Relaxed crystal structures

CsLiSe (P4/nmm), relaxed in r2SCAN:
{"group": "P4/nmm", "origin": 2, "cell": {"a": 4.687, "c": 7.969}, "sites": [["Cs", "2c", 0.25, 0.25, 0.3419], ["Li", "2a", 0.75, 0.25, 0], ["Se", "2c", 0.25, 0.25, 0.8341]]}

RbLiTe (P4/nmm), relaxed in r2SCAN:
{"group": "P4/nmm", "origin": 2, "cell": {"a": 4.959, "c": 7.95}, "sites": [["Rb", "2c", 0.25, 0.25, 0.3355], ["Li", "2a", 0.75, 0.25, 0], ["Te", "2c", 0.25, 0.25, 0.8125]]}
